Relaxed point defects in SnO2 (I41/amd)

Each is one defect in a periodic cell, named by the atoms that it adds and removes. Nearby atoms may have rearranged, and its site needn't be the most stable one. Unless it was free, the lattice is the bulk crystal's, which may come from another functional.

One interstitial O atom (O37Sn18, charge -1, atomic moments summing to 0.9 μB), loosely relaxed in r2SCAN:
55
Lattice="-5.9985 -5.9985 -5.1031 -5.9985 5.9985 -5.1031 5.9985 -5.9985 -5.1031" pbc="T T T"
O -5.78 -5.993 -13.299
Sn -5.99 -4.013 -12.823
O -3.996 -3.928 -12.312
O -2 -8.012 -10.725
O -1.998 -4.078 -10.695
O -6.005 -3.987 -10.742
Sn -4.012 -4.004 -10.242
O 0.005 -10.006 -9.802
O -3.993 -6.014 -9.799
O 0.008 -6.015 -9.802
O -7.993 -2.007 -9.788
O -3.853 -2.012 -9.747
O -0.135 -2.011 -9.747
O -3.983 -8.008 -8.19
O -0.035 -8.009 -8.193
O -4.233 -4.027 -8.199
O 0.223 -4.028 -8.196
O -8.007 -0.011 -8.156
O -4.232 0.006 -8.199
Sn -4.009 -6.005 -7.715
Sn 0.008 -6.007 -7.719
Sn -7.999 -2.005 -7.698
Sn -3.88 -2.011 -7.667
Sn -0.121 -2.012 -7.666
Sn -7.996 2 -7.674
Sn -4.008 1.985 -7.717
O -2.001 -5.973 -7.25
O 2.002 -6.08 -7.208
O -2 -3.042 -7.165
O -5.974 -2.005 -7.234
O 1.973 -2.006 -7.233
O -2 1.962 -7.249
O -6.002 2.07 -7.206
O -2.004 -0.97 -7.141
O -3.991 -6.036 -5.635
O -0.01 -6.039 -5.639
O 3.997 -5.951 -5.589
O -3.992 -2.018 -5.595
O -0.008 -2.015 -5.595
O -3.989 2.011 -5.636
Sn -5.998 -2.013 -5.178
Sn -2 -2.005 -5.173
Sn 1.997 -2.011 -5.176
Sn -2 -5.992 -5.148
Sn 1.982 -6.019 -5.139
Sn -5.984 1.995 -5.137
Sn -1.998 1.979 -5.147
O 2.006 -4.008 -4.697
O -1.988 -4.019 -4.617
O -1.989 0.007 -4.612
O -2.008 -2.007 -3.068
O -2.008 1.999 -3.051
Sn -2 -0.015 -2.568
O -0.005 -0.079 -2.102
Sn 0.013 -0.018 -0.033

O in place of one Sn atom (O37Sn17, charge +5, atomic moments summing to 0.8 μB), loosely relaxed in r2SCAN:
54
Lattice="-5.9985 -5.9985 -5.1031 -5.9985 5.9985 -5.1031 5.9985 -5.9985 -5.1031" pbc="T T T"
O -6.084 -5.76 -13.427
Sn -5.945 -3.839 -12.566
O -4.003 -7.909 -12.352
O -3.975 -4.001 -12.283
O -7.948 -3.872 -12.293
O -1.965 -8.084 -10.72
O -1.946 -3.937 -10.712
O -5.96 -3.91 -10.569
O -1.003 -1.29 -10.625
O -0.906 -10.809 -10.253
Sn -3.997 -7.992 -10.261
Sn -7.999 -3.966 -10.227
Sn -3.923 -3.975 -10.211
Sn -8.007 -0.018 -10.203
O 0.118 -1.854 -9.967
Sn -4.214 0.023 -10.047
O -3.872 -5.991 -9.819
O 0.122 -5.96 -9.718
O -8.097 -1.993 -9.747
O -3.857 -1.949 -9.746
O -1.267 0.505 -9.252
O 0.091 -8.068 -8.353
O 0.07 -3.922 -8.24
O -7.905 -4.059 -8.138
O -4.035 -4.026 -8.143
O -7.974 0.006 -8.148
O -4.009 0.029 -8.046
Sn -3.773 -5.995 -7.788
Sn 0.061 -5.942 -7.68
Sn -7.999 -1.994 -7.696
Sn -3.966 -2.015 -7.683
Sn 0.025 -1.965 -7.694
Sn -7.974 1.992 -7.7
Sn -3.968 2.065 -7.652
O -5.985 -1.962 -7.281
O -1.956 -1.955 -7.286
O -5.977 2.009 -7.251
O -1.896 -6.063 -7.203
O 2.075 -5.999 -6.981
O -4.076 -5.776 -5.707
O -0.048 -6.024 -5.623
O -4.004 -2.15 -5.629
O 0.017 -1.977 -5.639
O -3.986 2.081 -5.595
Sn -5.977 -1.831 -5.263
Sn -1.979 -2.052 -5.204
Sn -5.964 1.962 -5.205
O -2.089 -0.008 -4.8
O -2.022 -4.021 -4.683
O 2.102 -3.999 -4.633
O -1.973 -1.99 -3.119
O 1.857 -1.936 -3.058
Sn -2.182 -0.03 -2.803
O -0.593 -0.339 -1.274
